Relaxed structures from a DFT study of a free-standing 1.65 nm diameter [111] nanowire of W (Im-3m); 37 atoms per repeat

They can include metastable forms, forms that only their symmetry keeps from distorting, and reference structures, such as a clean host or a free molecule. Many lattices were held, and may come from another functional.

A wire (37 W atoms), relaxed in PBEsol:
37
Lattice="2.7477 0 0 0 26.5 0 0 -13.25 22.9497" pbc="T F F"
W 0.856 5.376 4.868
W 1.892 7.874 4.868
W 2.676 2.882 4.992
W 0.072 10.368 4.992
W 1.818 4.07 7.049
W 0 6.625 7.019
W 0.93 9.18 7.049
W 0.856 1.528 7.089
W 1.892 11.722 7.089
W 0 2.766 9.247
W 0 10.484 9.247
W 1.892 0.279 9.254
W 0.924 5.353 9.272
W 1.824 7.897 9.272
W 0.856 12.971 9.253
W 0.072 -0.861 11.475
W 0.93 1.515 11.475
W 1.824 4.081 11.475
W 0 6.625 11.475
W 0.924 9.169 11.475
W 1.818 11.735 11.475
W 2.676 14.111 11.475
W 1.892 0.279 13.696
W 0 2.766 13.703
W 0.924 5.353 13.678
W 1.824 7.897 13.678
W 0 10.484 13.703
W 0.856 12.971 13.696
W 0.856 1.528 15.86
W 1.818 4.07 15.901
W 0 6.625 15.931
W 0.93 9.18 15.901
W 1.892 11.722 15.86
W 2.676 2.882 17.957
W 0.072 10.368 17.957
W 0.856 5.376 18.082
W 1.892 7.874 18.082

A wire (37 W atoms), relaxed in r2SCAN:
37
Lattice="2.7477 0 0 0 26.5 0 0 -13.25 22.9497" pbc="T F F"
W 0.858 5.368 4.825
W 1.889 7.882 4.825
W 2.67 2.858 4.95
W 0.078 10.392 4.95
W 1.815 4.052 7.018
W 0 6.625 6.99
W 0.933 9.198 7.018
W 0.858 1.495 7.061
W 1.889 11.755 7.061
W 1.889 0.238 9.239
W 0 2.741 9.232
W 0 10.509 9.232
W 0.858 13.012 9.239
W 0.923 5.345 9.258
W 1.824 7.905 9.258
W 0.078 -0.909 11.475
W 0.933 1.479 11.475
W 1.824 4.066 11.475
W 0 6.625 11.475
W 0.924 9.184 11.475
W 1.815 11.771 11.475
W 2.67 14.159 11.475
W 1.889 0.238 13.711
W 0 2.741 13.717
W 0.924 5.345 13.691
W 1.824 7.905 13.691
W 0 10.509 13.717
W 0.858 13.012 13.711
W 0.858 1.495 15.888
W 1.815 4.052 15.931
W 0.933 9.198 15.931
W 1.889 11.755 15.888
W 0 6.625 15.96
W 2.67 2.858 17.999
W 0.078 10.392 17.999
W 0.858 5.368 18.124
W 1.889 7.882 18.124
